Relaxed structures from a DFT study of the CsCl-type NiAl(110) / CsCl-type RuAl(110) junction

They can include metastable forms and reference structures, such as a clean host or a free molecule. Learned potentials proposed many of the starting structures, and made any amorphous part.

The stack (20 Al, 10 Ni and 10 Ru atoms), relaxed in r2SCAN under constraints:
40
Lattice="5.0635 0 0 1.6878 4.7739 0 0 0 32" pbc="T T F"
Ni 1.688 1.193 6.5
Al 4.22 1.193 6.5
Al 2.532 3.58 6.5
Ni 5.063 3.58 6.5
Ni 0 0 8.498
Al 2.532 0 8.498
Al 0.844 2.387 8.498
Ni 3.376 2.387 8.498
Ni 1.689 1.194 10.483
Al 4.221 1.194 10.498
Al 2.533 3.581 10.498
Ni 5.064 3.581 10.483
Ni 0.003 0.002 12.514
Al 2.534 0.002 12.487
Al 0.847 2.389 12.487
Ni 3.379 2.389 12.514
Ni 1.691 1.196 14.476
Al 4.223 1.196 14.495
Al 2.535 3.583 14.495
Ni 5.067 3.583 14.476
Ru 0.004 0.002 16.507
Ru 3.38 2.389 16.507
Al 2.535 0.002 16.601
Al 0.848 2.389 16.601
Ru 1.692 1.196 18.7
Al 4.223 1.196 18.683
Al 2.535 3.583 18.683
Ru 5.067 3.583 18.7
Ru 0.004 0.002 20.832
Al 2.535 0.002 20.837
Al 0.848 2.389 20.837
Ru 3.379 2.389 20.832
Ru 1.691 1.196 22.962
Al 4.223 1.196 22.962
Al 2.535 3.583 22.962
Ru 5.067 3.583 22.962
Ru 0.004 0.003 25.102
Al 2.535 0.003 25.102
Al 0.847 2.39 25.102
Ru 3.379 2.39 25.102

One of the parted halves (10 Al and 10 Ni atoms), relaxed in r2SCAN with the first 8 atoms held:
20
Lattice="5.0635 0 0 1.6878 4.7739 0 0 0 32" pbc="T T F"
Ni 1.688 1.193 6.5
Al 4.22 1.193 6.5
Al 2.532 3.58 6.5
Ni 5.063 3.58 6.5
Ni 0 0 8.498
Al 2.532 0 8.498
Al 0.844 2.387 8.498
Ni 3.376 2.387 8.498
Ni 1.692 1.197 10.497
Al 4.224 1.197 10.486
Al 2.537 3.584 10.486
Ni 5.068 3.584 10.497
Ni 0.009 0.006 12.462
Al 2.54 0.006 12.499
Al 0.852 2.393 12.499
Ni 3.384 2.393 12.462
Ni 1.698 1.2 14.388
Ni 5.074 3.588 14.388
Al 4.229 1.201 14.533
Al 2.542 3.587 14.533

One of the parted halves (10 Al and 10 Ru atoms), relaxed in r2SCAN with the first 8 atoms held:
20
Lattice="5.0635 0 0 1.6878 4.7739 0 0 0 32" pbc="T T F"
Ru 1.691 1.196 22.962
Al 4.223 1.196 22.962
Al 2.535 3.583 22.962
Ru 5.067 3.583 22.962
Ru 0.004 0.003 25.102
Al 2.535 0.003 25.102
Al 0.847 2.39 25.102
Ru 3.379 2.39 25.102
Ru 0.011 0.007 16.569
Al 2.542 0.007 16.584
Al 0.854 2.394 16.584
Ru 3.386 2.395 16.569
Ru 1.695 1.199 18.708
Al 4.227 1.199 18.702
Al 2.539 3.586 18.702
Ru 5.071 3.586 18.707
Ru 0.006 0.004 20.833
Al 2.538 0.004 20.835
Al 0.85 2.391 20.835
Ru 3.382 2.391 20.833
